Relaxed structures: P63/mmc VP(10-10) on F-43m CdSe(100)

2 cells of VP(10-10) on 2 of CdSe(100), with [1-210] along [001]; the film is strained by −1.4% and −2.6% in the plane and +1.7% along its normal. The learned potential PET-MAD placed the film on the substrate, for up to three pairs of terminations. DFT then relaxed up to 6 Å on each side of the interface, with the rest of the substrate held and the rest of the film rigid, and the same atoms of each slab alone.

The interface (16 Cd, 20 P, 16 Se and 20 V atoms), relaxed in r2SCAN+rVV10:
72
Lattice="4.3211 4.3211 0 -4.3211 4.3211 0 0 0 51.84" pbc="T T F"
Se 2.143 4.314 6.722
Cd 2.156 2.676 8.606
Cd 2.163 5.965 8.595
Se -0.008 2.163 10.059
Se -0.001 6.483 10.052
Cd -4.298 4.322 11.599
Cd -0.021 4.327 11.601
Se -2.16 4.321 13.12
Se 2.16 4.321 13.12
Cd -2.161 2.161 14.648
Cd 2.161 2.161 14.648
Se 0 2.161 16.175
Se 0 6.482 16.175
Cd 0 0 17.703
Cd 0 4.321 17.703
Se -2.16 4.321 19.231
Se 2.16 4.321 19.231
Cd -2.161 2.161 20.759
Cd 2.161 2.161 20.759
Se 0 2.161 22.286
Se 0 6.482 22.286
Cd 0 0 23.814
Cd 0 4.321 23.814
Se -2.16 4.321 25.342
Se 2.16 4.321 25.342
Cd -2.167 2.182 26.857
Cd -2.15 6.46 26.859
Se 0.001 2.157 28.348
Se 0.003 6.485 28.411
Cd 0.23 4.316 29.898
Cd 4.095 4.323 29.913
Se -2.157 4.344 31.112
P 1.133 3.329 32.112
P 3.198 5.355 32.114
V 1.088 1.149 33.133
V -1.079 3.213 33.129
V 3.228 3.297 33.274
V 1.103 5.388 33.275
P -3.241 3.263 34.05
P -1.07 5.421 34.05
P 0.005 2.182 34.955
P 2.166 4.342 34.992
V 0.017 0.02 35.895
V -2.154 2.198 35.886
V 2.164 2.165 35.886
V -0.007 4.344 35.895
P -2.155 4.342 36.845
P 0.005 6.503 36.846
P -1.075 1.101 37.724
P 1.085 3.262 37.724
V 1.085 1.102 38.666
V -1.076 3.262 38.668
V 3.246 3.263 38.666
V 1.085 5.423 38.668
P -3.236 3.262 39.61
P -1.076 5.423 39.61
P 0.006 2.182 40.473
P 2.167 4.342 40.473
V -0.008 0.034 41.41
V -2.142 2.167 41.411
V 2.152 2.195 41.41
V 0.018 4.328 41.411
P -2.154 4.341 42.287
P 0.007 6.502 42.287
P -1.074 1.1 43.315
P 1.087 3.261 43.315
V -1.14 3.326 44.057
V -3.168 5.355 44.056
V 1.02 5.487 44.057
V -1.008 7.515 44.056
P -3.233 3.262 45.173
P -1.073 5.423 45.173

The strained slab of P63/mmc VP(10-10) alone (20 P and 20 V atoms), relaxed in r2SCAN+rVV10:
40
Lattice="4.3211 4.3211 0 -4.3211 4.3211 0 0 0 26.88" pbc="T T F"
P -1.077 1.105 6.94
P 1.083 3.265 6.94
V 1.037 1.151 8.001
V -1.031 3.219 8
V 3.197 3.311 8.001
V 1.129 5.38 8
P -3.238 3.265 8.794
P -1.077 5.426 8.794
P 0.003 2.185 9.757
P 2.163 4.346 9.757
V 0.013 0.015 10.674
V -2.168 2.195 10.674
V 2.173 2.175 10.674
V -0.007 4.356 10.674
P -2.158 4.345 11.616
P 0.003 6.506 11.616
P -1.077 1.105 12.498
P 1.083 3.265 12.498
V 1.083 1.105 13.439
V -1.078 3.265 13.441
V 3.244 3.266 13.439
V 1.082 5.426 13.441
P -3.239 3.265 14.384
P -1.078 5.426 14.384
P 0.004 2.185 15.246
P 2.164 4.345 15.246
V -0.01 0.038 16.184
V -2.144 2.171 16.185
V 2.15 2.198 16.184
V 0.016 4.331 16.185
P -2.156 4.345 17.061
P 0.005 6.505 17.061
P -1.076 1.104 18.089
P 1.084 3.264 18.089
V -1.142 3.33 18.831
V -3.17 5.358 18.83
V 1.018 5.49 18.831
V -1.01 7.519 18.83
P -3.235 3.265 19.947
P -1.075 5.426 19.947

The interface (16 Cd, 20 P, 16 Se and 20 V atoms), relaxed in r2SCAN+rVV10:
72
Lattice="4.3211 4.3211 0 -4.3211 4.3211 0 0 0 50.4" pbc="T T F"
Cd 4.313 4.314 6.827
Se -1.885 4.318 6.945
Se 1.869 4.32 6.945
Cd 2.156 2.158 8.502
Cd 2.156 6.48 8.505
Se -0.004 2.148 10.052
Se -0.006 6.495 10.053
Cd 0 0 11.569
Cd 0 4.321 11.569
Se -2.16 4.321 13.097
Se 2.16 4.321 13.097
Cd -2.161 2.161 14.625
Cd 2.161 2.161 14.625
Se 0 2.161 16.152
Se 0 6.482 16.152
Cd 0 0 17.68
Cd 0 4.321 17.68
Se -2.16 4.321 19.208
Se 2.16 4.321 19.208
Cd -2.161 2.161 20.735
Cd 2.161 2.161 20.735
Se 0 2.161 22.263
Se 0 6.482 22.263
Cd 0 0 23.791
Cd 0 4.321 23.791
Se 2.145 4.28 25.314
Se -2.135 4.425 25.349
Cd 2.011 6.494 26.725
Cd -1.996 6.584 27.034
Se -0.072 1.915 28.154
Se 0.169 6.726 28.585
Cd -0.799 4.343 29.288
P -0.1 1.14 30.483
P 1.936 3.199 30.586
V -0.168 7.58 31.36
V 2.08 5.304 31.572
V -2.329 5.388 31.575
V -0.13 3.186 31.696
P -2.348 3.187 32.396
P -0.12 5.413 32.364
P 3.122 4.271 33.294
P 0.954 2.104 33.383
V -1.234 2.116 34.249
V 0.945 4.298 34.232
V -3.376 4.268 34.273
V -1.208 6.437 34.258
P -1.214 4.281 35.202
P 0.939 6.441 35.203
P -0.14 1.04 36.084
P 2.02 3.2 36.084
V -0.141 3.2 37.027
V -2.3 5.361 37.025
V 2.02 5.361 37.027
V -0.14 7.522 37.025
P -2.301 3.2 37.97
P -0.141 5.361 37.97
P 0.941 2.12 38.832
P 3.102 4.28 38.832
V -1.207 2.106 39.771
V -3.394 4.294 39.77
V 0.954 4.266 39.771
V -1.234 6.454 39.77
P -1.218 4.28 40.647
P 0.942 6.44 40.647
P -0.139 1.039 41.675
P 2.022 3.199 41.675
V -0.205 3.265 42.417
V -2.233 5.293 42.416
V 1.956 5.425 42.417
V -0.072 7.454 42.416
P -2.298 3.2 43.533
P -0.137 5.361 43.533
